Relaxed point defects in MnCuAs (Pnma)

Each is one defect in a periodic cell, named by the atoms that it adds and removes. Nearby atoms may have rearranged, and its site needn't be the most stable one. Unless it was free, the lattice is the bulk crystal's, which may come from another functional.

One interstitial Li atom (As24Cu24LiMn24, net moment 1 μB), relaxed in r2SCAN with the lattice free:
73
Lattice="6.5759 0.0088 7.1749 13.2496 -0.016 -0.0679 13.1564 11.633 14.3423" pbc="T T T"
Mn 13.504 1.015 1.231
Mn 6.887 0.976 1.277
Mn 3.542 0.983 2.332
Mn 10.191 1.013 2.293
Cu 14.034 1.008 3.944
Cu 7.421 1 4.007
As 4.962 0.946 4.487
As 11.534 0.995 4.466
Mn 16.305 2.523 4.831
Mn 9.62 2.895 4.857
Mn 6.347 2.943 5.916
Mn 12.987 2.905 5.855
As 8.204 1.021 6.315
As 14.818 0.954 6.277
As 8.186 4.878 6.317
As 14.706 4.892 6.287
Cu 17.204 4.858 6.65
Cu 10.637 4.889 6.705
Cu 10.66 0.999 6.759
Cu 17.358 0.962 6.758
Cu 15.715 2.916 7.527
Cu 9.127 2.948 7.642
As 11.634 2.911 8.019
As 18.19 2.961 7.985
Mn 20.058 4.909 8.403
Mn 13.432 4.891 8.47
Mn 10.461 4.831 9.299
Mn 16.659 4.899 9.368
As 14.89 2.926 9.836
As 14.883 6.859 9.841
As 21.524 3.014 9.875
As 21.518 6.765 9.891
Cu 18.955 6.903 10.248
Cu 18.973 2.866 10.273
Cu 12.442 2.918 10.354
Cu 12.432 6.838 10.371
Cu 20.13 4.891 11.108
Cu 20.591 8.738 11.132
Cu 14.075 4.89 11.152
Cu 14.014 8.783 11.182
Mn 22.493 4.942 11.375
As 17.884 4.892 11.588
As 18.097 8.77 11.635
As 11.624 4.862 11.661
As 11.561 8.806 11.66
Mn 16.184 6.875 12.036
Li 22.847 7.343 12.06
Mn 19.513 6.859 13.04
Mn 12.943 6.833 13.08
As 14.787 8.755 13.494
As 21.368 8.818 13.464
Cu 17.238 8.766 13.936
Cu 23.919 8.813 13.913
Cu 22.27 6.865 14.714
Cu 15.682 6.807 14.833
Cu 15.694 10.7 14.771
Cu 22.371 10.703 14.753
As 24.745 6.811 15.123
As 18.18 6.855 15.223
As 18.171 10.706 15.236
As 24.843 10.695 15.23
Mn 26.656 8.717 15.584
Mn 20.036 8.782 15.625
Mn 23.337 8.768 16.631
Mn 16.707 8.78 16.668
As 21.511 10.716 17.035
As 28.107 10.683 17
Cu 19.042 10.692 17.511
Cu 25.649 10.701 17.521
Mn 29.459 10.628 19.178
Mn 22.833 10.703 19.208
Mn 26.1 10.708 20.238
Mn 19.523 10.705 20.287
